Relaxed structures from a DFT study of interstitial Cu at the perfect screw dislocation in Ge (Fd-3m)

They can include metastable forms and reference structures, such as a clean host or a free molecule. Learned potentials proposed many of the starting structures, and made any amorphous part.

The host after the guest has left (Ge576), relaxed in r2SCAN:
576
Lattice="21.2816 -19.7002 2.0054 20.7081 19.7002 -2.014 0 0 16.0607" pbc="T T T"
Ge 30.176 10.259 -1.015
Ge 27.842 9.489 -0.787
Ge 13.881 9.362 -0.693
Ge 25.509 6.245 -0.61
Ge 13.874 6.903 -0.648
Ge 16.197 10.209 -0.566
Ge 23.179 10.292 -0.578
Ge 25.491 13.596 -0.611
Ge 18.558 6.143 -0.494
Ge 20.871 6.991 -0.497
Ge 20.862 9.45 -0.525
Ge 16.194 12.671 -0.518
Ge 23.171 12.754 -0.514
Ge 18.508 13.514 -0.457
Ge 18.586 3.685 -0.368
Ge 18.486 15.973 -0.32
Ge 20.789 16.83 -0.308
Ge 20.717 19.285 -0.05
Ge 40.807 0.413 0.013
Ge 5.839 0.478 0.083
Ge 30.017 0.552 0.221
Ge 14.111 -2.937 0.347
Ge 5.717 2.926 0.372
Ge 36.071 3.631 0.398
Ge 27.728 -2.649 0.55
Ge 33.754 2.769 0.518
Ge 8.051 3.672 0.629
Ge 11.827 -6.292 0.734
Ge 11.834 -3.873 0.651
Ge 8.053 6.15 0.739
Ge 31.357 6.981 0.865
Ge 31.363 9.441 0.941
Ge 30.449 -9.378 1.038
Ge 10.38 9.396 1.049
Ge 9.474 -6.981 1.074
Ge 30.441 -6.875 1.054
Ge 10.374 6.934 1.104
Ge 29.005 6.291 1.192
Ge 32.785 -6.16 1.314
Ge 28.991 3.873 1.26
Ge 12.71 10.189 1.273
Ge 26.68 10.296 1.275
Ge 26.676 12.764 1.343
Ge 7.064 -2.77 1.433
Ge 12.755 2.796 1.401
Ge 15.056 6.106 1.405
Ge 24.357 7.026 1.433
Ge 24.351 9.484 1.414
Ge 32.706 -3.688 1.458
Ge 26.661 3.061 1.495
Ge 15.073 3.644 1.541
Ge 22.041 6.183 1.518
Ge 17.375 6.946 1.489
Ge 17.368 9.406 1.456
Ge 19.684 10.25 1.486
Ge 19.673 12.708 1.542
Ge 15.03 13.489 1.484
Ge 21.986 13.553 1.521
Ge 4.751 -3.636 1.562
Ge 22.061 3.724 1.636
Ge 35.059 -2.923 1.663
Ge 10.751 -0.565 1.662
Ge 26.535 0.65 1.742
Ge 19.757 2.867 1.674
Ge 21.952 16.01 1.669
Ge 34.964 -0.472 1.913
Ge 24.331 -0.361 1.891
Ge 12.97 0.368 1.948
Ge 19.828 0.413 1.938
Ge 17.53 -0.447 2.007
Ge 2.291 0.445 1.988
Ge 37.292 0.383 2.004
Ge 6.973 -0.336 2.113
Ge 22.089 -3.693 2.202
Ge 17.582 -2.904 2.242
Ge 24.34 -2.83 2.168
Ge 20.04 -16.831 2.275
Ge 22.347 -15.974 2.296
Ge 22.325 -13.514 2.428
Ge 19.942 -7 2.418
Ge 22.248 -6.143 2.422
Ge 15.279 -3.751 2.36
Ge 37.254 2.834 2.357
Ge 4.544 3.743 2.385
Ge 17.656 -12.76 2.469
Ge 24.641 -12.671 2.509
Ge 17.645 -10.3 2.517
Ge 24.646 -10.208 2.541
Ge 19.961 -9.457 2.472
Ge 15.299 -6.207 2.506
Ge 15.336 -13.601 2.561
Ge 26.996 -6.899 2.644
Ge 10.623 -2.891 2.6
Ge 12.988 -9.49 2.725
Ge 26.969 -9.364 2.695
Ge 12.988 -7.041 2.728
Ge 32.554 3.648 2.651
Ge 9.202 3.008 2.764
Ge 32.55 6.116 2.792
Ge 30.107 0.58 2.858
Ge 9.103 0.598 3.044
Ge 30.179 10.271 3.008
Ge 29.34 -6.152 3.139
Ge 27.786 -2.601 3.108
Ge 8.3 -6.126 3.156
Ge 30.209 2.989 3.171
Ge 11.558 6.104 3.189
Ge 34.002 -7.056 3.303
Ge 8.314 -3.651 3.277
Ge 11.557 3.636 3.314
Ge 27.85 7.026 3.267
Ge 13.876 9.391 3.33
Ge 27.848 9.486 3.261
Ge 25.522 6.228 3.445
Ge 13.88 6.926 3.376
Ge 23.173 10.287 3.44
Ge 25.484 13.583 3.393
Ge 18.547 6.137 3.52
Ge 20.862 6.985 3.519
Ge 20.855 9.444 3.49
Ge 16.198 10.217 3.452
Ge 16.194 12.677 3.501
Ge 23.165 12.746 3.5
Ge 36.309 -3.751 3.625
Ge 31.773 -2.933 3.638
Ge 3.545 -2.831 3.631
Ge 27.877 -0.211 3.582
Ge 16.261 2.822 3.606
Ge 18.573 3.677 3.646
Ge 25.533 3.775 3.551
Ge 18.506 13.524 3.563
Ge 38.609 -2.9 3.708
Ge 23.231 2.915 3.663
Ge 18.479 15.984 3.704
Ge 20.781 16.835 3.716
Ge 38.537 -0.442 3.95
Ge 23.275 0.459 3.911
Ge 3.377 -0.387 3.985
Ge 20.995 -0.409 3.973
Ge 16.303 0.375 3.964
Ge 33.945 0.377 4.049
Ge 40.838 0.412 3.996
Ge 20.695 19.29 3.994
Ge 29.567 -3.856 4.111
Ge 25.711 -3.6 4.087
Ge 13.985 -0.487 4.083
Ge 5.635 0.463 4.064
Ge 21.038 -2.865 4.227
Ge 23.522 -16.802 4.274
Ge 18.862 -16.018 4.317
Ge 18.741 -3.724 4.275
Ge 21.154 -12.709 4.445
Ge 18.784 -6.181 4.419
Ge 14.107 -2.935 4.367
Ge 31.729 -0.563 4.367
Ge 5.712 2.925 4.389
Ge 36.071 3.655 4.43
Ge 18.837 -13.557 4.455
Ge 25.809 -13.501 4.518
Ge 21.148 -10.246 4.481
Ge 16.48 -9.483 4.541
Ge 23.468 -9.397 4.523
Ge 16.472 -7.024 4.502
Ge 23.46 -6.93 4.46
Ge 25.779 -6.06 4.546
Ge 14.169 -12.78 4.618
Ge 11.775 -3.685 4.63
Ge 33.753 2.81 4.572
Ge 28.132 -12.695 4.702
Ge 14.166 -10.326 4.683
Ge 28.148 -10.241 4.724
Ge 11.781 -6.164 4.737
Ge 7.992 3.856 4.688
Ge 8.008 6.274 4.775
Ge 31.363 6.951 4.87
Ge 31.359 9.418 4.95
Ge 30.511 -9.581 5.055
Ge 30.545 -7.168 5.067
Ge 9.467 -6.963 5.103
Ge 10.376 6.915 5.146
Ge 10.403 9.358 5.116
Ge 29.049 6.144 5.217
Ge 32.869 -6.325 5.322
Ge 29.064 3.66 5.304
Ge 12.72 10.182 5.333
Ge 26.66 10.32 5.289
Ge 7.07 -2.813 5.415
Ge 15.052 6.091 5.422
Ge 24.343 9.485 5.434
Ge 26.657 12.776 5.363
Ge 33.045 -3.901 5.471
Ge 12.761 2.761 5.452
Ge 26.74 2.883 5.521
Ge 22.033 6.182 5.534
Ge 17.371 6.941 5.507
Ge 24.346 7.027 5.456
Ge 17.366 9.404 5.472
Ge 19.683 10.251 5.502
Ge 15.043 13.48 5.521
Ge 21.991 13.559 5.536
Ge 4.753 -3.656 5.564
Ge 15.078 3.624 5.561
Ge 19.676 12.712 5.558
Ge 35.255 -2.931 5.688
Ge 9.067 0.551 5.686
Ge 19.749 2.869 5.686
Ge 22.056 3.724 5.65
Ge 21.959 16.019 5.685
Ge 26.854 0.41 5.76
Ge 24.515 -0.375 5.909
Ge 19.812 0.413 5.925
Ge 35.196 -0.464 5.952
Ge 6.851 -0.385 5.978
Ge 17.53 -0.45 5.972
Ge 37.45 0.392 6.023
Ge 12.846 0.326 6.112
Ge 2.288 0.444 6.057
Ge 22.312 -3.679 6.219
Ge 24.66 -2.82 6.177
Ge 20.048 -16.834 6.283
Ge 22.354 -15.985 6.304
Ge 17.574 -2.904 6.254
Ge 22.33 -13.525 6.44
Ge 19.965 -6.982 6.434
Ge 22.283 -6.135 6.439
Ge 15.272 -3.756 6.383
Ge 37.286 2.834 6.363
Ge 4.541 3.746 6.398
Ge 17.663 -12.745 6.488
Ge 24.645 -12.684 6.52
Ge 17.657 -10.285 6.533
Ge 24.64 -10.225 6.547
Ge 19.976 -9.442 6.488
Ge 15.298 -6.213 6.514
Ge 15.345 -13.585 6.59
Ge 26.982 -6.944 6.621
Ge 9.202 2.871 6.635
Ge 12.98 -9.493 6.709
Ge 26.966 -9.412 6.691
Ge 12.978 -7.033 6.693
Ge 29.538 -3.922 6.67
Ge 32.519 3.639 6.704
Ge 10.618 -3.02 6.762
Ge 32.53 6.115 6.82
Ge 29.36 -6.32 6.997
Ge 31.738 -0.663 7.004
Ge 30.174 10.252 7.015
Ge 10.72 -0.613 7.051
Ge 8.277 -6.122 7.182
Ge 11.54 6.085 7.222
Ge 27.841 7.024 7.224
Ge 27.84 9.477 7.241
Ge 8.27 -3.653 7.326
Ge 30.21 2.864 7.345
Ge 11.515 3.618 7.314
Ge 34.016 -7.064 7.377
Ge 31.757 -3.085 7.35
Ge 25.533 6.176 7.427
Ge 13.875 6.892 7.394
Ge 13.888 9.348 7.354
Ge 25.487 13.598 7.421
Ge 25.555 3.707 7.534
Ge 18.553 6.146 7.537
Ge 20.866 6.993 7.536
Ge 20.857 9.453 7.509
Ge 16.199 10.205 7.475
Ge 23.173 10.299 7.457
Ge 16.201 12.665 7.528
Ge 23.166 12.76 7.521
Ge 3.564 -2.833 7.639
Ge 16.276 2.831 7.631
Ge 18.511 13.515 7.584
Ge 36.355 -3.764 7.69
Ge 23.236 2.893 7.661
Ge 18.581 3.689 7.663
Ge 18.499 15.973 7.741
Ge 20.796 16.834 7.741
Ge 38.634 -2.901 7.766
Ge 27.885 -0.43 7.908
Ge 33.859 0.316 7.91
Ge 23.287 0.435 7.878
Ge 3.518 -0.384 8.009
Ge 20.984 -0.416 7.952
Ge 38.538 -0.446 8.02
Ge 16.438 0.385 7.968
Ge 40.817 0.417 8.041
Ge 20.719 19.289 7.984
Ge 14.181 -0.468 8.062
Ge 5.836 0.479 8.114
Ge 21.106 -2.871 8.198
Ge 23.515 -16.798 8.3
Ge 18.88 -16.009 8.328
Ge 18.782 -3.719 8.26
Ge 25.794 -3.669 8.297
Ge 30.074 0.541 8.306
Ge 18.785 -6.178 8.429
Ge 14.099 -2.933 8.379
Ge 28.139 -2.87 8.403
Ge 5.714 2.928 8.403
Ge 36.077 3.629 8.431
Ge 18.846 -13.552 8.467
Ge 25.811 -13.496 8.543
Ge 21.16 -12.71 8.455
Ge 21.15 -10.252 8.494
Ge 23.468 -9.411 8.537
Ge 16.469 -7.023 8.516
Ge 23.462 -6.952 8.472
Ge 14.154 -12.769 8.638
Ge 16.478 -9.483 8.556
Ge 25.785 -6.123 8.57
Ge 33.763 2.758 8.555
Ge 14.15 -10.301 8.696
Ge 11.825 -3.875 8.682
Ge 8.047 3.674 8.663
Ge 28.125 -12.665 8.769
Ge 28.133 -10.212 8.767
Ge 11.824 -6.294 8.765
Ge 8.048 6.153 8.775
Ge 31.354 6.971 8.895
Ge 31.36 9.433 8.97
Ge 30.489 -9.512 9.067
Ge 30.513 -7.068 9.061
Ge 9.471 -6.987 9.105
Ge 10.373 9.396 9.126
Ge 29 6.273 9.22
Ge 10.367 6.934 9.167
Ge 32.814 -6.205 9.336
Ge 28.994 3.85 9.287
Ge 12.709 10.18 9.318
Ge 26.679 10.292 9.3
Ge 12.752 2.799 9.444
Ge 15.056 6.105 9.446
Ge 24.362 7.009 9.444
Ge 24.353 9.472 9.433
Ge 26.675 12.761 9.37
Ge 32.846 -3.726 9.474
Ge 7.057 -2.768 9.465
Ge 22.044 6.173 9.54
Ge 17.373 6.947 9.524
Ge 17.368 9.405 9.495
Ge 19.682 10.252 9.522
Ge 15.022 13.483 9.527
Ge 4.744 -3.634 9.595
Ge 26.719 2.896 9.55
Ge 15.071 3.645 9.576
Ge 19.673 12.711 9.582
Ge 21.983 13.56 9.556
Ge 35.154 -2.941 9.686
Ge 10.747 -0.564 9.691
Ge 19.758 2.862 9.695
Ge 22.065 3.712 9.654
Ge 21.954 16.015 9.714
Ge 26.644 0.417 9.831
Ge 34.999 -0.489 9.939
Ge 24.373 -0.396 9.945
Ge 17.532 -0.449 10.028
Ge 2.292 0.449 10.022
Ge 12.964 0.371 9.982
Ge 19.832 0.407 9.954
Ge 37.312 0.382 10.034
Ge 6.97 -0.333 10.145
Ge 17.591 -2.907 10.247
Ge 24.573 -2.842 10.248
Ge 20.045 -16.828 10.305
Ge 22.35 -15.974 10.326
Ge 22.255 -3.695 10.256
Ge 19.959 -6.994 10.445
Ge 22.276 -6.15 10.45
Ge 15.283 -3.753 10.374
Ge 37.261 2.831 10.388
Ge 4.547 3.751 10.418
Ge 22.325 -13.516 10.459
Ge 17.66 -12.759 10.5
Ge 24.639 -12.675 10.538
Ge 17.652 -10.297 10.547
Ge 19.97 -9.454 10.501
Ge 15.3 -6.209 10.533
Ge 15.339 -13.602 10.593
Ge 24.638 -10.215 10.568
Ge 26.963 -6.914 10.649
Ge 10.614 -2.89 10.627
Ge 26.955 -9.373 10.721
Ge 29.324 -3.659 10.711
Ge 32.548 3.642 10.685
Ge 12.986 -9.494 10.754
Ge 12.988 -7.044 10.758
Ge 9.202 3.012 10.796
Ge 32.546 6.112 10.824
Ge 29.301 -6.132 10.929
Ge 30.087 0.588 10.947
Ge 30.176 10.268 11.035
Ge 9.101 0.602 11.073
Ge 8.298 -6.127 11.184
Ge 30.195 3.001 11.217
Ge 11.552 6.118 11.242
Ge 33.996 -7.067 11.343
Ge 8.309 -3.652 11.305
Ge 27.846 7.022 11.289
Ge 27.845 9.483 11.286
Ge 11.553 3.645 11.36
Ge 25.522 6.206 11.447
Ge 13.879 6.931 11.415
Ge 13.871 9.396 11.374
Ge 25.487 13.583 11.421
Ge 31.623 -2.917 11.452
Ge 25.533 3.748 11.54
Ge 18.55 6.134 11.546
Ge 20.865 6.982 11.54
Ge 20.86 9.441 11.517
Ge 16.194 10.218 11.49
Ge 23.175 10.287 11.458
Ge 16.184 12.678 11.543
Ge 23.169 12.745 11.524
Ge 16.262 2.819 11.633
Ge 18.497 13.525 11.6
Ge 36.286 -3.759 11.697
Ge 3.547 -2.828 11.67
Ge 23.227 2.903 11.681
Ge 18.573 3.674 11.667
Ge 38.591 -2.906 11.767
Ge 27.942 -0.348 11.825
Ge 18.463 15.984 11.755
Ge 20.771 16.836 11.758
Ge 23.265 0.448 11.934
Ge 3.379 -0.383 12.019
Ge 20.985 -0.413 11.989
Ge 38.536 -0.446 11.988
Ge 16.299 0.372 11.985
Ge 40.837 0.411 12.032
Ge 20.693 19.29 12.031
Ge 13.982 -0.492 12.108
Ge 33.962 0.371 12.063
Ge 5.636 0.469 12.097
Ge 21.036 -2.871 12.209
Ge 23.524 -16.797 12.307
Ge 18.866 -16.019 12.349
Ge 18.739 -3.73 12.271
Ge 31.746 -0.578 12.336
Ge 18.787 -6.186 12.443
Ge 25.732 -3.634 12.357
Ge 14.102 -2.939 12.381
Ge 5.715 2.933 12.421
Ge 18.837 -13.559 12.487
Ge 21.153 -12.712 12.477
Ge 21.144 -10.252 12.514
Ge 16.474 -7.027 12.528
Ge 23.454 -6.946 12.494
Ge 36.067 3.649 12.458
Ge 25.81 -13.491 12.551
Ge 14.167 -12.784 12.648
Ge 16.48 -9.486 12.57
Ge 23.463 -9.408 12.559
Ge 25.773 -6.098 12.6
Ge 28.046 -2.767 12.572
Ge 33.748 2.803 12.599
Ge 28.131 -12.676 12.735
Ge 14.165 -10.329 12.712
Ge 11.771 -3.686 12.651
Ge 7.995 3.868 12.719
Ge 28.13 -10.217 12.755
Ge 11.779 -6.165 12.764
Ge 8.006 6.289 12.803
Ge 31.357 6.957 12.899
Ge 30.453 -6.952 13.042
Ge 31.357 9.423 12.979
Ge 30.452 -9.425 13.059
Ge 9.465 -6.965 13.13
Ge 10.353 9.471 13.131
Ge 29.041 6.161 13.248
Ge 10.353 6.995 13.167
Ge 32.82 -6.295 13.329
Ge 29.035 3.684 13.339
Ge 26.663 10.32 13.316
Ge 32.787 -3.878 13.441
Ge 7.076 -2.811 13.445
Ge 24.344 9.489 13.447
Ge 12.696 10.219 13.357
Ge 26.66 12.776 13.391
Ge 12.768 2.754 13.48
Ge 15.058 6.089 13.452
Ge 17.377 6.937 13.536
Ge 24.342 7.035 13.456
Ge 17.371 9.4 13.501
Ge 19.689 10.247 13.529
Ge 15.009 13.495 13.547
Ge 4.761 -3.656 13.595
Ge 26.687 2.964 13.559
Ge 15.083 3.621 13.591
Ge 22.032 6.183 13.555
Ge 19.68 12.708 13.585
Ge 21.995 13.555 13.562
Ge 35.079 -2.935 13.694
Ge 9.071 0.554 13.714
Ge 19.744 2.868 13.706
Ge 22.048 3.726 13.665
Ge 21.968 16.016 13.712
Ge 26.77 0.527 13.804
Ge 24.463 -0.365 13.947
Ge 19.796 0.413 13.94
Ge 17.518 -0.453 13.992
Ge 35.172 -0.469 13.986
Ge 6.856 -0.383 14.007
Ge 12.852 0.32 14.142
Ge 2.287 0.446 14.091
Ge 37.434 0.381 14.055
Ge 24.447 -2.821 14.234
Ge 20.049 -16.835 14.316
Ge 22.355 -15.985 14.337
Ge 22.166 -3.687 14.253
Ge 17.555 -2.908 14.253
Ge 15.261 -3.76 14.394
Ge 37.276 2.827 14.393
Ge 4.543 3.752 14.431
Ge 22.33 -13.525 14.473
Ge 17.659 -12.751 14.519
Ge 19.967 -9.449 14.521
Ge 19.955 -6.991 14.467
Ge 15.296 -6.216 14.539
Ge 22.269 -6.142 14.472
Ge 15.34 -13.59 14.62
Ge 24.644 -12.68 14.555
Ge 17.65 -10.291 14.565
Ge 24.633 -10.22 14.587
Ge 12.978 -9.493 14.737
Ge 26.958 -9.402 14.736
Ge 12.976 -7.034 14.72
Ge 26.944 -6.935 14.67
Ge 9.205 2.875 14.66
Ge 32.503 3.643 14.728
Ge 10.626 -3.019 14.792
Ge 32.524 6.118 14.847
Ge 29.193 -3.613 14.881
Ge 29.249 -6.092 14.986
Ge 31.707 -0.611 14.977
Ge 10.724 -0.612 15.081
Ge 8.279 -6.121 15.21
Ge 11.538 6.1 15.22
Ge 11.518 3.629 15.326
Ge 27.837 7.04 15.259
Ge 33.97 -7.023 15.4
Ge 8.277 -3.653 15.354
Ge 31.567 -3.006 15.371
Ge 30.184 2.884 15.368
Ge 25.5 3.807 15.547
Ge 36.242 -3.747 15.702
Ge 3.571 -2.834 15.667
Ge 16.282 2.827 15.661
Ge 23.209 2.919 15.688
Ge 38.559 -2.901 15.789
Ge 27.747 -0.275 15.929
Ge 33.832 0.331 15.932
Ge 23.234 0.463 15.902
Ge 3.521 -0.386 16.039
Ge 20.941 -0.405 15.978
Ge 16.443 0.381 15.999
Ge 14.187 -0.475 16.091
Ge 38.521 -0.446 16.055
Ge 20.979 -2.863 16.217
Ge 23.517 -16.795 16.333
Ge 18.698 -3.724 16.284
Ge 25.54 -3.645 16.291
Ge 18.872 -16.015 16.359
Ge 18.841 -13.557 16.498
Ge 21.155 -12.713 16.487
Ge 21.143 -10.255 16.528
Ge 16.459 -7.028 16.546
Ge 23.449 -6.949 16.518
Ge 18.77 -6.182 16.458
Ge 25.815 -13.489 16.576
Ge 16.471 -9.487 16.587
Ge 23.459 -9.408 16.576
Ge 25.765 -6.093 16.62
Ge 14.148 -12.771 16.667
Ge 14.145 -10.303 16.725
Ge 28.13 -12.655 16.802
Ge 28.134 -10.198 16.799
